Relaxed point defects in ZrNi (Cmcm)

Each is one defect in a periodic cell, named by the atoms that it adds and removes. Nearby atoms may have rearranged, and its site needn't be the most stable one. Unless it was free, the lattice is the bulk crystal's, which may come from another functional.

One Zr vacancy (Ni24Zr23), relaxed in r2SCAN:
47
Lattice="-9.7967 0 0 0 -10.0226 0 4.8984 5.0113 8.0869" pbc="T T T"
Ni -6.501 -9.199 1.011
Ni -3.302 -9.199 1.011
Zr -6.618 -6.418 1.011
Zr -3.184 -6.418 1.011
Ni -0.003 -6.419 1.011
Ni -8.355 -4.211 1.011
Ni -4.901 -4.219 1.011
Ni -1.447 -4.211 1.011
Zr -8.199 -1.403 1.011
Zr -4.901 -1.395 1.011
Zr -1.603 -1.403 1.011
Zr -1.596 1.406 2.937
Zr 1.59 1.406 2.937
Ni -4.901 -5.861 2.989
Ni -1.426 -5.85 3.003
Ni 1.42 -5.85 3.003
Zr -6.561 -3.659 2.979
Zr -3.241 -3.659 2.979
Ni -6.614 -0.845 3.017
Ni -3.188 -0.845 3.017
Zr -0.003 -3.593 3.143
Ni -0.003 -0.787 3.055
Zr -4.901 1.36 3.059
Zr -6.559 -6.402 4.974
Zr -3.243 -6.402 4.974
Ni -4.901 -4.18 5.025
Zr -4.901 -1.415 4.961
Ni -6.62 0.813 5.029
Ni -3.182 0.813 5.029
Zr -0.003 -6.427 5.148
Ni -1.722 -4.199 5.08
Ni 1.716 -4.199 5.08
Zr -1.661 -1.391 5.135
Zr 1.655 -1.391 5.135
Ni -0.003 0.832 5.084
Zr -4.901 1.418 6.966
Zr -0.003 -3.652 7.05
Ni -3.478 -0.839 7.106
Ni -0.003 -0.849 7.12
Ni 3.473 -0.839 7.106
Zr -1.663 1.352 7.13
Zr 1.657 1.352 7.13
Ni -4.901 4.224 7.054
Ni -1.716 4.166 7.092
Ni 1.71 4.166 7.092
Zr -3.308 -3.606 7.172
Zr 3.303 -3.606 7.172

One Ni vacancy (Ni23Zr24), relaxed in r2SCAN:
47
Lattice="-9.7967 0 0 0 -10.0226 0 4.8984 5.0113 8.0869" pbc="T T T"
Ni -6.484 -9.197 1.011
Ni -3.313 -9.197 1.011
Zr -6.531 -6.414 1.011
Zr -3.266 -6.414 1.011
Zr 0 -6.321 1.011
Ni -8.21 -4.163 1.011
Ni -4.898 -4.191 1.011
Ni -1.586 -4.163 1.011
Zr -8.175 -1.363 1.011
Zr -4.898 -1.393 1.011
Zr -1.621 -1.363 1.011
Ni -4.898 -5.841 3.03
Ni -1.611 -5.844 3.03
Ni 1.611 -5.844 3.03
Zr -6.533 -3.626 3.015
Zr -3.264 -3.626 3.015
Ni -6.538 -0.838 3.034
Ni -3.258 -0.838 3.034
Ni 0 -0.811 3.042
Zr -1.643 1.361 3.008
Zr 1.643 1.361 3.008
Zr 0 -3.607 3.062
Zr -4.898 1.371 3.07
Zr -6.543 -6.4 5.028
Zr -3.253 -6.4 5.028
Zr 0 -6.42 5.048
Ni -6.571 0.826 5.045
Ni -3.226 0.826 5.045
Ni -4.898 -4.184 5.058
Ni -1.673 -4.185 5.063
Ni 1.673 -4.185 5.063
Zr -4.898 -1.408 5.06
Zr -1.645 -1.389 5.08
Zr 1.645 -1.389 5.08
Ni 0 0.827 5.051
Zr 0 -3.64 7.039
Zr -4.898 1.404 7.046
Zr -3.256 -3.65 7.1
Zr 3.256 -3.65 7.1
Ni -3.288 -0.833 7.079
Ni 0 -0.83 7.079
Ni 3.288 -0.833 7.079
Zr -1.635 1.385 7.094
Zr 1.635 1.385 7.094
Ni -4.898 4.2 7.066
Ni -1.64 4.173 7.074
Ni 1.64 4.173 7.074
